Relaxed structures: GaSe on BiOBr

In the stack, the two sheets are strained by up to about 3% to share a cell.

The stack (Bi20Br20Ga24O20Se24), relaxed in r2SCAN+rVV10:
108
Lattice="7.6508 0 0 3.8254 19.4913 0 0 0 28.0054" pbc="T T F"
Br 3.825 1.948 6.973
Br 7.65 1.948 6.973
Br 3.826 5.847 6.974
Br 7.652 5.847 6.974
Br 3.825 9.744 6.975
Br 7.651 9.744 6.975
Br 3.825 13.643 6.974
Br 7.65 13.643 6.974
Br 3.826 17.539 6.974
Br 7.651 17.539 6.974
Bi 1.913 0 8.582
Bi 5.738 0 8.582
Bi 1.913 3.897 8.583
Bi 5.738 3.897 8.583
Bi 1.913 7.794 8.582
Bi 5.739 7.794 8.582
Bi 5.738 11.692 8.582
Bi 9.563 11.692 8.582
Bi 5.738 15.592 8.58
Bi 9.563 15.592 8.58
O 1.912 1.948 9.834
O 5.737 1.948 9.834
O 1.914 5.845 9.84
O 5.739 5.845 9.84
O 1.912 9.742 9.834
O 5.738 9.742 9.834
O 5.737 13.645 9.837
O 9.563 13.645 9.837
O 5.738 17.54 9.837
O 9.564 17.54 9.837
O 3.826 3.898 9.863
O 7.651 3.898 9.863
O 3.827 7.793 9.863
O 7.652 7.793 9.863
O 3.824 11.694 9.861
O 7.65 11.694 9.861
O 3.826 15.592 9.863
O 7.652 15.592 9.863
O 3.825 19.488 9.861
O 7.651 19.488 9.861
Bi 3.826 1.949 11.118
Bi 7.652 1.949 11.118
Bi 3.825 5.845 11.119
Bi 7.65 5.845 11.119
Bi 3.826 9.742 11.116
Bi 7.651 9.742 11.116
Bi 3.825 13.644 11.114
Bi 7.65 13.644 11.114
Bi 3.825 17.541 11.115
Bi 7.651 17.541 11.115
Br 1.908 0.011 12.712
Br 5.734 0.011 12.712
Br 1.912 3.891 12.731
Br 5.738 3.891 12.731
Br 1.917 7.792 12.734
Br 5.742 7.792 12.734
Br 5.729 11.685 12.699
Br 9.555 11.685 12.699
Br 5.746 15.595 12.732
Br 9.572 15.595 12.732
Se 4.139 2.342 16.247
Se 7.964 2.342 16.247
Se 2.225 5.594 16.255
Se 6.051 5.594 16.255
Se 4.127 8.847 16.251
Se 7.953 8.847 16.251
Se 6.057 12.096 16.287
Se 9.883 12.096 16.287
Se 4.132 15.335 16.259
Se 7.958 15.335 16.259
Se 6.046 18.576 16.272
Se 9.871 18.576 16.272
Ga 0.301 0.167 17.408
Ga 4.126 0.167 17.408
Ga 2.233 3.416 17.401
Ga 6.059 3.416 17.401
Ga 4.135 6.667 17.404
Ga 7.96 6.667 17.404
Ga 2.212 9.909 17.409
Ga 6.037 9.909 17.409
Ga 4.146 13.168 17.421
Ga 7.972 13.168 17.421
Ga 6.046 16.402 17.411
Ga 9.871 16.402 17.411
Ga 0.299 0.166 19.841
Ga 4.124 0.166 19.841
Ga 2.234 3.415 19.837
Ga 6.059 3.415 19.837
Ga 4.135 6.665 19.839
Ga 7.96 6.665 19.839
Ga 2.21 9.91 19.841
Ga 6.036 9.91 19.841
Ga 4.148 13.164 19.845
Ga 7.973 13.164 19.845
Ga 6.047 16.405 19.842
Ga 9.872 16.405 19.842
Se 4.141 2.345 20.986
Se 7.966 2.345 20.986
Se 2.224 5.591 20.985
Se 6.049 5.591 20.985
Se 4.129 8.839 20.99
Se 7.954 8.839 20.99
Se 6.054 12.088 20.988
Se 9.88 12.088 20.988
Se 4.136 15.339 20.992
Se 7.961 15.339 20.992
Se 6.042 18.585 20.987
Se 9.868 18.585 20.987
